Relaxed structures: P4/nmm BiOI(001) on P21/c NdS2(100)

2 cells of BiOI(001) on 1 of NdS2(100), with [100] along [010]; the film is strained by +1.0% and +0.6% in the plane and +0.8% along its normal. The learned potential PET-MAD placed the film on the substrate, for up to three pairs of terminations. DFT then relaxed up to 6 Å on each side of the interface, with the rest of the substrate held and the rest of the film rigid, and the same atoms of each slab alone.

The interface (8 Bi, 8 I, 12 Nd, 8 O and 24 S atoms), relaxed in r2SCAN+rVV10:
60
Lattice="4.0351 0 0 0 8.0378 0 0 0 53.76" pbc="T T F"
S 1.075 1.015 6.566
S 0.944 5.035 6.568
Nd 3.2 2.971 7.401
Nd 2.854 6.991 7.399
S 1.396 3.16 9.64
S 0.62 7.18 9.642
S 3.411 0.851 9.684
S 2.641 4.869 9.683
Nd 1.167 1.036 11.951
Nd 0.85 5.054 11.951
S 3.071 3.005 12.692
S 2.981 7.024 12.692
S 1.054 1.003 14.846
S 0.964 5.022 14.846
Nd 3.185 2.973 15.587
Nd 2.868 6.992 15.587
S 3.409 0.858 17.839
S 1.391 3.153 17.798
S 2.644 4.877 17.839
S 0.626 7.172 17.798
Nd 1.167 1.038 20.05
Nd 0.85 5.057 20.05
S 3.071 3.008 20.791
S 2.981 7.027 20.791
S 1.054 1.006 22.945
S 0.964 5.025 22.945
Nd 3.185 2.976 23.685
Nd 2.868 6.995 23.685
S 3.417 0.864 25.947
S 1.384 3.146 25.9
S 2.635 4.883 25.947
S 0.634 7.165 25.9
Nd 1.2 1.057 28.137
Nd 0.818 5.076 28.137
S 3.093 3.001 28.97
S 2.96 7.02 28.97
I 1.01 0.986 31.68
I 1.007 5.004 31.68
Bi 3.03 2.994 33.473
Bi 3.021 7.012 33.473
O 3.026 0.985 34.684
O 1.008 2.994 34.679
O 3.025 5.004 34.684
O 1.01 7.013 34.679
Bi 1.008 0.984 35.885
Bi 1.008 5.003 35.885
I 3.026 2.994 37.72
I 3.026 7.013 37.72
I 1.006 0.985 40.943
I 1.006 5.004 40.943
Bi 3.024 2.994 42.778
Bi 3.024 7.013 42.778
O 3.024 0.983 43.987
O 1.006 2.995 43.982
O 3.024 5.002 43.987
O 1.006 7.014 43.982
Bi 1.003 0.982 45.189
Bi 1.003 5.001 45.189
I 3.023 3 47.034
I 3.023 7.018 47.034

The strained slab of P4/nmm BiOI(001) alone (8 Bi, 8 I and 8 O atoms), relaxed in r2SCAN+rVV10:
24
Lattice="4.0351 0 0 0 8.0378 0 0 0 28.8" pbc="T T F"
I 1.009 0.987 6.699
I 1.006 5.005 6.698
Bi 3.023 2.993 8.543
Bi 3.02 7.011 8.543
O 3.025 0.984 9.748
O 1.008 2.993 9.744
O 3.025 5.002 9.748
O 1.008 7.01 9.744
Bi 1.008 0.985 10.953
Bi 1.008 5.003 10.953
I 3.026 2.994 12.788
I 3.026 7.013 12.788
I 1.006 0.986 16.011
I 1.006 5.004 16.011
Bi 3.023 2.995 17.846
Bi 3.023 7.013 17.846
O 3.024 0.983 19.055
O 1.006 2.995 19.05
O 3.024 5.002 19.055
O 1.006 7.014 19.05
Bi 1.003 0.982 20.257
Bi 1.003 5.001 20.257
I 3.022 3 22.102
I 3.022 7.019 22.102
